Relaxed structures: Cmcm Sr2Ta2O7(010) on Pm-3m SrTiO3(100)

2 cells of Sr2Ta2O7(010) on 3 of SrTiO3(100), with [100] along [010]; the film is strained by +2.9% and −1.3% in the plane and −0.4% along its normal. The learned potential PET-MAD placed the film on the substrate, for up to three pairs of terminations. DFT then relaxed up to 6 Å on each side of the interface, with the rest of the substrate held and the rest of the film rigid, and the same atoms of each slab alone.

The interface (101 O, 31 Sr, 16 Ta and 15 Ti atoms), relaxed in r2SCAN+rVV10:
163
Lattice="3.902 0 0 0 11.7059 0 0 0 57.6" pbc="T T F"
O 1.948 1.948 6.617
O 1.948 5.85 6.617
O 1.948 9.752 6.617
Sr 0.004 0.002 6.826
Sr 0.004 3.904 6.826
Sr 0.004 7.806 6.826
Ti 1.952 1.952 8.518
Ti 1.952 5.854 8.518
Ti 1.952 9.756 8.518
O 3.901 1.949 8.563
O 1.95 3.9 8.562
O 3.901 5.851 8.563
O 1.95 7.802 8.562
O 3.901 9.753 8.563
O 1.95 11.704 8.562
O 1.95 1.949 10.529
O 1.95 5.851 10.529
O 1.95 9.753 10.529
Sr 0.002 0.001 10.571
Sr 0.002 3.903 10.571
Sr 0.002 7.805 10.571
O 1.951 0 12.464
O 0 1.951 12.464
Ti 1.951 1.951 12.464
O 1.951 3.902 12.464
O 0 5.853 12.464
Ti 1.951 5.853 12.464
O 1.951 7.804 12.464
O 0 9.755 12.464
Ti 1.951 9.755 12.464
Sr 0 0 14.415
O 1.951 1.951 14.415
Sr 0 3.902 14.415
O 1.951 5.853 14.415
Sr 0 7.804 14.415
O 1.951 9.755 14.415
O 1.951 0 16.366
O 0 1.951 16.366
Ti 1.951 1.951 16.366
O 1.951 3.902 16.366
O 0 5.853 16.366
Ti 1.951 5.853 16.366
O 1.951 7.804 16.366
O 0 9.755 16.366
Ti 1.951 9.755 16.366
Sr 0 0 18.317
O 1.951 1.951 18.317
Sr 0 3.902 18.317
O 1.951 5.853 18.317
Sr 0 7.804 18.317
O 1.951 9.755 18.317
O 0.003 5.837 20.242
Ti 1.948 5.885 20.241
O 1.954 7.8 20.218
O 1.954 0.003 20.263
O 0.001 1.946 20.3
Ti 1.947 1.961 20.263
O 1.954 3.882 20.268
O 0.004 9.758 20.259
Ti 1.945 9.778 20.266
Sr 3.896 3.949 22.192
O 1.957 5.884 22.167
Sr 3.896 7.844 22.21
O 1.956 9.697 22.199
Sr 3.901 0.026 22.295
O 1.949 1.91 22.279
O 1.966 3.892 23.873
O 1.965 11.66 24.007
O 0.017 5.851 24.13
Ti 1.92 5.852 24.062
O 1.966 7.717 24.103
O 0.01 9.652 24.138
Ti 1.951 9.875 24.122
Ti 1.926 2.088 24.16
O 0.025 1.93 24.44
Sr 0.001 7.753 25.876
O 1.959 5.983 26.227
O 1.956 9.355 26.157
O 1.958 3.149 26.375
O 1.957 0.395 26.674
Sr 0.006 1.797 27.085
Ta 1.959 4.619 27.481
Ta 1.958 10.548 27.604
O 0.008 4.504 27.869
O 0.007 10.468 27.948
O 1.959 3.029 29.143
O 1.959 5.95 29.207
O 1.958 8.942 29.178
O 1.959 0.094 29.331
Ta 1.959 7.479 30.376
Ta 1.959 1.639 30.453
Sr 0.008 4.583 30.465
Sr 0.008 10.38 30.51
O 0.008 1.658 30.648
O 0.008 7.466 30.641
O 1.958 0.168 31.921
O 1.961 3.088 31.917
O 1.958 6.021 31.921
O 1.961 8.941 31.917
O 0.008 4.552 33.172
O 0.008 10.405 33.172
Sr 0.007 1.625 33.333
Sr 0.007 7.478 33.333
Ta 1.959 4.552 33.423
Ta 1.959 10.405 33.423
O 1.96 0.179 34.627
O 1.958 3.071 34.626
O 1.96 6.032 34.627
O 1.958 8.924 34.626
O 0.008 1.626 35.919
O 0.008 7.479 35.919
Ta 1.959 1.625 36.243
Ta 1.959 7.477 36.243
O 1.959 0.266 37.521
O 1.959 2.981 37.523
O 1.959 6.119 37.521
O 1.959 8.834 37.523
Sr 0.008 4.55 37.684
Sr 0.008 10.402 37.684
Sr 1.959 1.623 39.696
Sr 1.959 7.476 39.696
O 0.007 0.054 39.855
O 0.009 3.192 39.861
O 0.007 5.907 39.855
O 0.009 9.045 39.861
Ta 0.008 4.552 41.137
Ta 0.008 10.405 41.137
O 1.959 4.554 41.46
O 1.959 10.407 41.46
O 0.009 0.143 42.755
O 0.007 3.109 42.756
O 0.009 5.996 42.755
O 0.007 8.962 42.756
Ta 0.008 1.626 43.957
Sr 1.959 4.553 44.045
Ta 0.008 7.479 43.957
Sr 1.959 10.406 44.045
O 1.959 1.625 44.204
O 1.959 7.478 44.204
O 0.007 0.168 45.466
O 0.01 3.088 45.462
O 0.007 6.021 45.466
O 0.01 8.941 45.462
O 1.959 4.552 46.717
O 1.959 10.405 46.717
Sr 1.963 1.625 46.905
Sr 1.963 7.478 46.905
Ta 0.01 4.552 46.958
Ta 0.01 10.405 46.958
O 0.007 0.165 48.174
O 0.004 3.096 48.184
O 0.007 6.018 48.174
O 0.004 8.949 48.184
O 1.96 1.624 49.491
O 1.96 7.477 49.491
Ta 0.01 1.612 49.897
Ta 0.01 7.465 49.897
Sr 1.959 4.527 50.47
Sr 1.959 10.38 50.47
O 0.008 0.142 50.983
O 0.009 3.071 51.001
O 0.008 5.995 50.983
O 0.009 8.924 51.001

The strained slab of Cmcm Sr2Ta2O7(010) alone (56 O, 16 Sr and 16 Ta atoms), relaxed in r2SCAN+rVV10:
88
Lattice="3.902 0 0 0 11.7059 0 0 0 38.4" pbc="T T F"
O 1.963 5.666 6.84
O 1.963 11.519 6.84
O 1.963 2.753 7.072
O 1.963 8.606 7.072
Sr 0.012 1.2 7.424
Sr 0.012 7.053 7.423
Ta 1.963 4.286 8.05
Ta 1.963 10.139 8.05
O 0.012 4.468 8.45
O 0.012 10.32 8.45
O 1.963 0.233 9.67
O 1.963 6.086 9.67
O 1.963 3.163 9.865
O 1.962 9.016 9.865
Ta 1.963 1.598 10.982
Sr 0.012 4.524 11.033
Ta 1.963 7.451 10.982
Sr 0.012 10.377 11.033
O 0.012 1.599 11.207
O 0.012 7.452 11.207
O 1.961 0.165 12.482
O 1.964 3.085 12.478
O 1.961 6.018 12.482
O 1.964 8.938 12.478
O 0.011 4.55 13.733
O 0.011 10.402 13.733
Sr 0.011 1.623 13.894
Sr 0.011 7.476 13.894
Ta 1.962 4.549 13.984
Ta 1.962 10.402 13.984
O 1.964 0.177 15.187
O 1.961 3.068 15.187
O 1.964 6.03 15.187
O 1.961 8.921 15.187
O 0.011 1.624 16.48
O 0.011 7.477 16.48
Ta 1.962 1.622 16.804
Ta 1.962 7.475 16.804
O 1.962 0.263 18.081
O 1.963 2.979 18.084
O 1.962 6.116 18.081
O 1.963 8.832 18.084
Sr 0.012 4.547 18.244
Sr 0.012 10.4 18.244
Sr 1.963 1.62 20.257
Sr 1.963 7.473 20.257
O 0.011 0.051 20.416
O 0.012 3.189 20.422
O 0.011 5.904 20.416
O 0.012 9.042 20.422
Ta 0.011 4.549 21.698
Ta 0.011 10.402 21.698
O 1.962 4.552 22.021
O 1.962 10.405 22.021
O 0.013 0.14 23.316
O 0.011 3.106 23.316
O 0.013 5.993 23.316
O 0.011 8.959 23.316
Ta 0.011 1.623 24.518
Ta 0.011 7.476 24.518
Sr 1.962 4.55 24.605
Sr 1.962 10.403 24.605
O 1.962 1.623 24.765
O 1.962 7.476 24.765
O 0.01 0.165 26.026
O 0.013 3.085 26.022
O 0.01 6.018 26.026
O 0.013 8.938 26.022
O 1.962 4.55 27.278
O 1.962 10.402 27.278
Sr 1.966 1.623 27.466
Ta 0.014 4.549 27.519
Sr 1.966 7.475 27.466
Ta 0.014 10.402 27.519
O 0.011 0.162 28.734
O 0.008 3.094 28.745
O 0.011 6.015 28.734
O 0.008 8.947 28.745
O 1.964 1.622 30.052
O 1.964 7.475 30.052
Ta 0.014 1.609 30.457
Ta 0.014 7.462 30.457
Sr 1.962 4.525 31.03
Sr 1.962 10.378 31.03
O 0.012 0.139 31.544
O 0.012 5.992 31.544
O 0.013 3.068 31.561
O 0.013 8.921 31.561

The interface (101 O, 31 Sr, 16 Ta and 15 Ti atoms), relaxed in r2SCAN+rVV10:
163
Lattice="3.902 0 0 0 11.7059 0 0 0 57.6" pbc="T T F"
O 1.989 0.035 6.607
O 0.046 1.98 6.613
O 1.989 3.937 6.607
O 0.046 5.881 6.613
O 1.989 7.839 6.607
O 0.046 9.783 6.613
Ti 1.89 1.905 6.701
Ti 1.89 5.806 6.701
Ti 1.89 9.708 6.701
Sr 3.867 3.886 8.441
Sr 3.867 7.787 8.441
Sr 3.867 11.69 8.441
O 1.97 1.957 8.542
O 1.97 5.859 8.542
O 1.97 9.761 8.542
O 1.979 0.001 10.493
Ti 1.908 1.948 10.509
O 0.022 1.952 10.492
O 1.979 3.902 10.493
Ti 1.908 5.85 10.509
O 0.022 5.854 10.492
O 1.979 7.804 10.493
O 0.022 9.756 10.492
Ti 1.908 9.752 10.509
Sr 0 0 12.431
O 1.951 1.951 12.431
Sr 0 3.902 12.431
O 1.951 5.853 12.431
Sr 0 7.804 12.431
O 1.951 9.755 12.431
O 1.951 0 14.382
O 0 1.951 14.382
Ti 1.951 1.951 14.382
O 1.951 3.902 14.382
O 0 5.853 14.382
Ti 1.951 5.853 14.382
O 1.951 7.804 14.382
O 0 9.755 14.382
Ti 1.951 9.755 14.382
Sr 0 0 16.333
O 1.951 1.951 16.333
Sr 0 3.902 16.333
O 1.951 5.853 16.333
Sr 0 7.804 16.333
O 1.951 9.755 16.333
O 1.951 0 18.284
O 0 1.951 18.284
Ti 1.951 1.951 18.284
O 1.951 3.902 18.284
O 0 5.853 18.284
Ti 1.951 5.853 18.284
O 1.951 7.804 18.284
O 0 9.755 18.284
Ti 1.951 9.755 18.284
O 1.951 1.951 20.17
Sr 0 3.913 20.174
Sr 0 7.805 20.224
Sr 0 11.701 20.172
O 1.951 5.929 20.263
O 1.952 9.679 20.262
O 0.001 1.953 22.065
Ti 1.951 1.957 22.141
O 1.952 3.908 22.071
O 1.952 11.702 22.069
O 0.001 5.876 22.236
O 0.001 9.736 22.234
Ti 1.95 5.846 22.264
Ti 1.95 9.774 22.26
O 1.952 7.806 22.424
Sr 0 0.116 23.853
Sr 0 3.794 23.855
O 1.952 1.949 24.006
Sr 0 7.816 24.105
O 1.952 5.594 24.212
O 1.952 10.017 24.21
O 0.001 0.508 26.386
O 0.001 3.427 26.384
O 0.001 6.46 26.423
O 0.001 9.185 26.418
Sr 1.952 5.012 26.598
Sr 1.952 10.624 26.595
Ta 0.001 1.968 27.519
Ta 0.001 7.824 27.661
O 1.952 1.974 27.902
O 1.952 7.831 27.988
O 0.001 0.542 29.238
O 0.002 3.414 29.237
O 0.001 6.379 29.268
O 0.002 9.283 29.266
Sr 1.952 1.976 30.484
Ta 0.001 4.878 30.452
Ta 0.002 10.781 30.452
Sr 1.952 7.829 30.567
O 1.953 4.889 30.689
O 1.953 10.773 30.689
O 0.003 0.515 31.953
O 0 3.448 31.957
O 0.003 6.368 31.953
O 0 9.301 31.957
O 1.952 1.979 33.209
O 1.952 7.832 33.209
Sr 1.952 4.905 33.37
Sr 1.952 10.758 33.37
Ta 0.001 1.979 33.459
Ta 0.001 7.832 33.459
O 0 0.498 34.662
O 0.003 3.459 34.663
O 0 6.351 34.662
O 0.003 9.312 34.663
O 1.952 4.907 35.956
O 1.952 10.759 35.956
Ta 0.001 4.905 36.28
Ta 0.001 10.758 36.28
O 0.002 0.408 37.56
O 0.001 3.546 37.557
O 0.002 6.261 37.56
O 0.001 9.399 37.557
Sr 1.953 1.977 37.72
Sr 1.953 7.83 37.72
Sr 0.002 4.903 39.733
Sr 0.002 10.756 39.733
O 1.953 0.619 39.897
O 1.952 3.334 39.891
O 1.953 6.472 39.897
O 1.952 9.187 39.891
Ta 1.953 1.979 41.173
Ta 1.953 7.832 41.173
O 0.001 1.981 41.496
O 0.001 7.834 41.496
O 1.952 0.536 42.792
O 1.954 3.423 42.792
O 1.952 6.389 42.792
O 1.954 9.276 42.792
Ta 1.953 4.906 43.993
Ta 1.953 10.759 43.993
Sr 0.001 1.98 44.081
Sr 0.001 7.833 44.081
O 0.002 4.905 44.241
O 0.002 10.758 44.241
O 1.954 0.515 45.498
O 1.951 3.448 45.502
O 1.954 6.368 45.498
O 1.951 9.301 45.502
O 0.001 1.979 46.753
O 0.001 7.832 46.753
Sr 0.005 4.905 46.941
Sr 0.005 10.758 46.941
Ta 1.955 1.979 46.994
Ta 1.955 7.832 46.994
O 1.949 0.523 48.221
O 1.952 3.445 48.21
O 1.949 6.376 48.221
O 1.952 9.298 48.21
O 0.003 4.904 49.527
O 0.003 10.758 49.527
Ta 1.955 4.892 49.933
Ta 1.955 10.745 49.933
Sr 0.001 1.955 50.506
Sr 0.001 7.807 50.506
O 1.954 0.498 51.037
O 1.953 3.422 51.02
O 1.954 6.351 51.037
O 1.953 9.275 51.02
